Relaxed structures from a DFT study of these cases:
- MoO2Cl2 adsorbed on a full inhibitor layer of diethyl sulfide (bound by Et2S → C2H5S* + C2H5*; 2.6 per nm²) on bare Mo(110)
- the reaction MoO2Cl2 → MoO2Cl* + Cl* at a full inhibitor layer of diethyl sulfide (bound by Et2S → C2H5S* + C2H5*; 2.6 per nm²) on bare Mo(110)
- MoO2Cl2 adsorbed on a full inhibitor layer of diethyl sulfide (bound by Et2S → C2H5S* + C2H5*; 2.6 per nm²), less one molecule per cell, on bare Mo(110)
- the reaction MoO2Cl2 → MoO2Cl* + Cl* at a full inhibitor layer of diethyl sulfide (bound by Et2S → C2H5S* + C2H5*; 2.6 per nm²), less one molecule per cell, on bare Mo(110)

They can include metastable forms and reference structures, such as a clean host or a free molecule. Learned potentials proposed many of the starting structures, and made any amorphous part.

A slab (C12Cl2H30Mo89O2S3), relaxed in r2SCAN+rVV10 with the first 44 atoms held:
138
Lattice="12.9631 0 0 -6.1003 11.8623 0 0 0 25" pbc="T T F"
Mo 6.482 0 6
Mo 9.15 0.539 6
Mo 11.819 1.078 6
Mo 1.525 1.618 6
Mo 4.194 2.157 6
Mo 6.863 2.696 6
Mo 9.532 3.235 6
Mo -0.762 3.774 6
Mo 1.906 4.314 6
Mo 4.575 4.853 6
Mo 7.244 5.392 6
Mo -3.05 5.931 6
Mo -0.381 6.47 6
Mo 2.288 7.01 6
Mo 4.957 7.549 6
Mo 7.625 8.088 6
Mo -2.669 8.627 6
Mo 0 9.166 6
Mo 2.669 9.706 6
Mo 5.338 10.245 6
Mo -4.957 10.784 6
Mo -2.288 11.323 6
Mo 0 0 8.223
Mo 2.669 0.539 8.223
Mo 5.338 1.078 8.223
Mo 8.007 1.618 8.223
Mo 10.676 2.157 8.223
Mo 0.381 2.696 8.223
Mo 3.05 3.235 8.223
Mo 5.719 3.774 8.223
Mo 8.388 4.314 8.223
Mo -1.906 4.853 8.223
Mo 0.763 5.392 8.223
Mo 3.431 5.931 8.223
Mo 6.1 6.47 8.223
Mo 8.769 7.01 8.223
Mo -1.525 7.549 8.223
Mo 1.144 8.088 8.223
Mo 3.813 8.627 8.223
Mo 6.482 9.166 8.223
Mo -3.813 9.706 8.223
Mo -1.144 10.245 8.223
Mo 1.525 10.784 8.223
Mo 4.194 11.323 8.223
Mo 11.822 1.078 10.417
Mo 1.532 1.622 10.447
Mo 6.888 2.71 10.438
Mo 9.53 3.238 10.427
Mo 7.224 5.397 10.431
Mo 2.298 7.003 10.431
Mo -2.653 8.613 10.439
Mo -2.308 11.323 10.447
Mo 0.35 11.843 10.441
Mo 9.161 0.519 10.451
Mo 4.214 2.175 10.497
Mo -0.779 3.768 10.491
Mo 1.895 4.301 10.47
Mo 4.571 4.845 10.467
Mo 9.907 5.935 10.468
Mo -0.374 6.444 10.463
Mo 4.953 7.567 10.464
Mo 7.645 8.102 10.477
Mo 0.001 9.157 10.451
Mo 2.663 9.7 10.469
Mo 5.343 10.244 10.468
Mo -4.949 10.787 10.462
Mo 7.952 1.538 12.497
Mo -0.005 0.028 12.564
Mo 2.704 0.572 12.648
Mo 5.312 1.058 12.607
Mo 0.37 2.722 12.623
Mo 8.406 4.368 12.619
Mo 3.435 5.883 12.561
Mo 6.097 6.564 12.567
Mo -1.579 7.539 12.598
Mo 1.116 8.085 12.577
Mo 6.438 9.18 12.626
Mo -1.118 10.257 12.611
Mo 1.551 10.785 12.642
Mo 4.147 11.335 12.625
Mo 10.598 2.138 12.704
Mo 3.021 3.164 12.669
Mo -1.903 4.774 12.668
Mo 0.736 5.403 12.671
Mo 8.792 7.037 12.682
Mo 3.853 8.624 12.673
Mo -3.79 9.711 12.698
Mo 5.771 3.826 12.76
O 7.4 4.05 14.313
C -0.204 4.327 14.416
S 4.117 4.384 14.447
S 0.355 9.499 14.403
S -4.642 11.278 14.393
H 8.148 6.462 14.547
C -3.1 7.934 14.47
C 5.476 8.132 14.455
H 1.303 6.003 14.583
H 3.206 8.259 14.62
H 0.048 3.263 14.685
H 5.814 7.083 14.675
H -2.049 7.655 14.733
Mo 9.017 3.021 14.824
H -1.253 4.426 14.768
H -3.193 8.982 14.808
Cl 10.531 0.941 14.927
Cl 7.268 1.205 14.947
H 6.263 8.763 14.916
C 0.679 5.277 15.207
C 8.885 7.036 15.208
C 4.166 8.37 15.213
H 4.138 9.365 15.659
H 1.432 4.748 15.793
H 0.089 5.939 15.843
H 9.374 6.231 15.757
H 2.019 1.877 15.892
O 9.96 3.939 15.924
H 8.223 7.61 15.861
H 4.008 7.612 15.987
H 4.703 2.846 16.157
C 4.382 3.888 16.218
C 0.753 9.87 16.189
H 1.603 10.553 16.174
C -4.286 11.618 16.185
H 6.36 4.729 16.346
H -3.223 11.406 16.309
H 0.393 1.37 16.373
H -0.776 11.372 16.359
C 1.458 1.186 16.527
H 1.057 8.915 16.622
H 3.407 3.934 16.709
H -4.871 10.894 16.756
C 5.414 4.772 16.886
H 5.08 5.811 16.922
H -1.289 9.761 16.882
C -0.455 10.466 16.876
H 1.697 1.392 17.574
H 5.582 4.438 17.913
H -0.215 10.725 17.91

A slab (C12H30Mo88S3), relaxed in r2SCAN+rVV10 with the first 44 atoms held:
133
Lattice="12.9631 0 0 -6.1003 11.8623 0 0 0 25" pbc="T T F"
Mo 6.482 0 6
Mo 9.15 0.539 6
Mo 11.819 1.078 6
Mo 1.525 1.618 6
Mo 4.194 2.157 6
Mo 6.863 2.696 6
Mo 9.532 3.235 6
Mo -0.762 3.774 6
Mo 1.906 4.314 6
Mo 4.575 4.853 6
Mo 7.244 5.392 6
Mo -3.05 5.931 6
Mo -0.381 6.47 6
Mo 2.288 7.01 6
Mo 4.957 7.549 6
Mo 7.625 8.088 6
Mo -2.669 8.627 6
Mo 0 9.166 6
Mo 2.669 9.706 6
Mo 5.338 10.245 6
Mo -4.957 10.784 6
Mo -2.288 11.323 6
Mo 0 0 8.223
Mo 2.669 0.539 8.223
Mo 5.338 1.078 8.223
Mo 8.007 1.618 8.223
Mo 10.676 2.157 8.223
Mo 0.381 2.696 8.223
Mo 3.05 3.235 8.223
Mo 5.719 3.774 8.223
Mo 8.388 4.314 8.223
Mo -1.906 4.853 8.223
Mo 0.763 5.392 8.223
Mo 3.431 5.931 8.223
Mo 6.1 6.47 8.223
Mo 8.769 7.01 8.223
Mo -1.525 7.549 8.223
Mo 1.144 8.088 8.223
Mo 3.813 8.627 8.223
Mo 6.482 9.166 8.223
Mo -3.813 9.706 8.223
Mo -1.144 10.245 8.223
Mo 1.525 10.784 8.223
Mo 4.194 11.323 8.223
Mo 9.153 0.533 10.442
Mo 11.799 1.084 10.435
Mo 6.89 2.677 10.411
Mo 4.567 4.848 10.439
Mo 2.279 7.014 10.417
Mo -2.663 8.614 10.449
Mo -2.318 11.325 10.441
Mo 6.475 -0.001 10.459
Mo 1.525 1.621 10.466
Mo 4.205 2.169 10.469
Mo 9.532 3.247 10.45
Mo -0.76 3.779 10.46
Mo 1.903 4.308 10.472
Mo 7.234 5.391 10.466
Mo -3.052 5.94 10.46
Mo -0.371 6.455 10.46
Mo 4.959 7.557 10.469
Mo 7.648 8.08 10.476
Mo -0.001 9.171 10.458
Mo 2.679 9.706 10.477
Mo 5.348 10.243 10.46
Mo -4.955 10.782 10.473
Mo 3.427 5.937 12.54
Mo 0.019 0.06 12.628
Mo 2.738 0.623 12.628
Mo 5.362 1.098 12.597
Mo 8.019 1.595 12.591
Mo 10.643 2.068 12.574
Mo 0.362 2.729 12.622
Mo 5.769 3.759 12.613
Mo 8.42 4.269 12.573
Mo -1.902 4.794 12.605
Mo 6.128 6.456 12.602
Mo -1.591 7.548 12.602
Mo 1.089 8.108 12.584
Mo 6.414 9.135 12.612
Mo -1.13 10.277 12.591
Mo 3.062 3.221 12.68
Mo 0.725 5.409 12.676
Mo 8.776 7.01 12.699
Mo 3.823 8.63 12.676
Mo -3.82 9.714 12.72
Mo 1.563 10.857 12.659
Mo 4.226 11.297 12.658
C -0.294 4.325 14.393
S 4.355 4.611 14.36
S 0.345 9.616 14.379
C 4.847 9.675 14.416
S -4.538 11.357 14.399
C -3.117 7.925 14.481
H 1.218 5.977 14.646
H 8.198 6.389 14.61
H 3.274 8.076 14.644
H -0.08 3.262 14.683
H -1.381 4.449 14.663
H -2.047 7.695 14.724
H 5.924 9.504 14.688
H 4.664 10.742 14.716
H -3.25 8.968 14.82
C 0.552 5.268 15.237
C 3.968 8.747 15.244
C 8.928 6.991 15.253
H -0.058 5.941 15.843
H 9.476 6.217 15.792
H 4.558 8.039 15.831
H 1.853 1.979 15.912
H 1.257 4.721 15.867
H 8.263 7.537 15.926
H 3.287 9.307 15.885
H -0.736 11.844 15.88
H 4.247 2.154 16.013
H 5.903 2.75 16.049
H 7.105 0.153 16.067
C 4.406 4.292 16.197
C 0.292 9.983 16.203
C -4.228 11.708 16.196
H -3.149 11.601 16.328
H 0.295 1.303 16.396
C 0.131 11.468 16.431
C 1.374 1.23 16.549
C 4.907 2.894 16.473
H 3.392 4.461 16.562
H 5.064 5.061 16.606
H -0.556 9.408 16.584
H 1.211 9.583 16.633
H -4.739 10.926 16.76
H 4.951 2.708 17.55
H -0.007 11.685 17.494
H 1.596 1.46 17.595

A slab (C12Cl2H30Mo89O2S3), relaxed in r2SCAN+rVV10 with the first 44 atoms held:
138
Lattice="12.9631 0 0 -6.1003 11.8623 0 0 0 25" pbc="T T F"
Mo 6.482 0 6
Mo 9.15 0.539 6
Mo 11.819 1.078 6
Mo 1.525 1.618 6
Mo 4.194 2.157 6
Mo 6.863 2.696 6
Mo 9.532 3.235 6
Mo -0.762 3.774 6
Mo 1.906 4.314 6
Mo 4.575 4.853 6
Mo 7.244 5.392 6
Mo -3.05 5.931 6
Mo -0.381 6.47 6
Mo 2.288 7.01 6
Mo 4.957 7.549 6
Mo 7.625 8.088 6
Mo -2.669 8.627 6
Mo 0 9.166 6
Mo 2.669 9.706 6
Mo 5.338 10.245 6
Mo -4.957 10.784 6
Mo -2.288 11.323 6
Mo 0 0 8.223
Mo 2.669 0.539 8.223
Mo 5.338 1.078 8.223
Mo 8.007 1.618 8.223
Mo 10.676 2.157 8.223
Mo 0.381 2.696 8.223
Mo 3.05 3.235 8.223
Mo 5.719 3.774 8.223
Mo 8.388 4.314 8.223
Mo -1.906 4.853 8.223
Mo 0.763 5.392 8.223
Mo 3.431 5.931 8.223
Mo 6.1 6.47 8.223
Mo 8.769 7.01 8.223
Mo -1.525 7.549 8.223
Mo 1.144 8.088 8.223
Mo 3.813 8.627 8.223
Mo 6.482 9.166 8.223
Mo -3.813 9.706 8.223
Mo -1.144 10.245 8.223
Mo 1.525 10.784 8.223
Mo 4.194 11.323 8.223
Mo 9.165 0.519 10.447
Mo 11.819 1.093 10.4
Mo 1.529 1.624 10.443
Mo 6.868 2.706 10.43
Mo 4.579 4.866 10.447
Mo 2.284 7.008 10.39
Mo 0.006 9.175 10.445
Mo -2.314 11.336 10.435
Mo 0.365 11.837 10.437
Mo 4.205 2.171 10.48
Mo 9.518 3.23 10.457
Mo -0.783 3.76 10.467
Mo 1.901 4.303 10.457
Mo 7.234 5.389 10.481
Mo 9.892 5.935 10.486
Mo -0.375 6.454 10.458
Mo 4.959 7.559 10.462
Mo 7.654 8.087 10.476
Mo -2.649 8.607 10.462
Mo 2.664 9.703 10.469
Mo 5.345 10.245 10.457
Mo -4.949 10.78 10.456
Mo 7.972 1.544 12.488
Mo 3.396 5.919 12.525
Mo 1.145 8.086 12.517
Mo 0.022 0.047 12.562
Mo 2.711 0.627 12.637
Mo 0.369 2.736 12.607
Mo 3.006 3.214 12.615
Mo -1.874 4.847 12.58
Mo 6.15 6.499 12.618
Mo 6.429 9.142 12.615
Mo -1.13 10.326 12.555
Mo 4.259 11.258 12.576
Mo 5.29 1.076 12.671
Mo 10.687 2.045 12.743
Mo 5.703 3.737 12.7
Mo 8.451 4.323 12.748
Mo 0.741 5.393 12.673
Mo 8.792 7.051 12.71
Mo -1.547 7.594 12.671
Mo 3.83 8.63 12.668
Mo -3.857 9.73 12.72
Mo 1.497 10.787 12.794
S 4.827 5.341 14.333
S 0.064 9.223 14.322
C -0.288 4.318 14.388
C 4.86 9.67 14.412
S -4.628 11.38 14.39
C -3.17 7.987 14.505
H 8.086 6.516 14.586
Mo 8.759 2.339 14.709
H -0.108 3.251 14.672
H -1.366 4.461 14.667
H 1.254 5.94 14.653
H 3.289 8.075 14.659
H 5.936 9.489 14.685
H 4.689 10.731 14.71
O 10.576 2.098 14.765
O 8.404 4.139 14.772
H -2.133 7.694 14.789
H -3.254 9.042 14.823
Cl 5.981 2.198 14.852
C 0.587 5.23 15.238
C 8.806 7.109 15.244
C 3.986 8.744 15.25
Cl 2.175 11.77 15.185
H 1.293 4.662 15.848
H 9.283 6.322 15.828
H 4.589 8.044 15.831
H -0.009 5.896 15.866
H 8.128 7.702 15.861
H 3.317 9.309 15.899
H 1.46 2.009 15.992
H -0.135 1.254 16.134
C 4.737 5.094 16.17
C 0.031 9.295 16.181
H -0.67 11.332 16.236
C -4.572 11.735 16.212
H 4.467 4.045 16.3
H -1.951 10.118 16.33
H 6.868 4.875 16.417
C 0.896 1.218 16.494
H 3.906 5.723 16.495
H -0.246 8.292 16.512
H 1.058 9.504 16.482
H -3.519 11.7 16.493
H 6.268 6.505 16.734
C -0.936 10.357 16.65
H -5.106 10.913 16.694
C 6.042 5.443 16.848
H 0.899 1.415 17.569
H -0.923 10.425 17.741
H 5.978 5.222 17.917
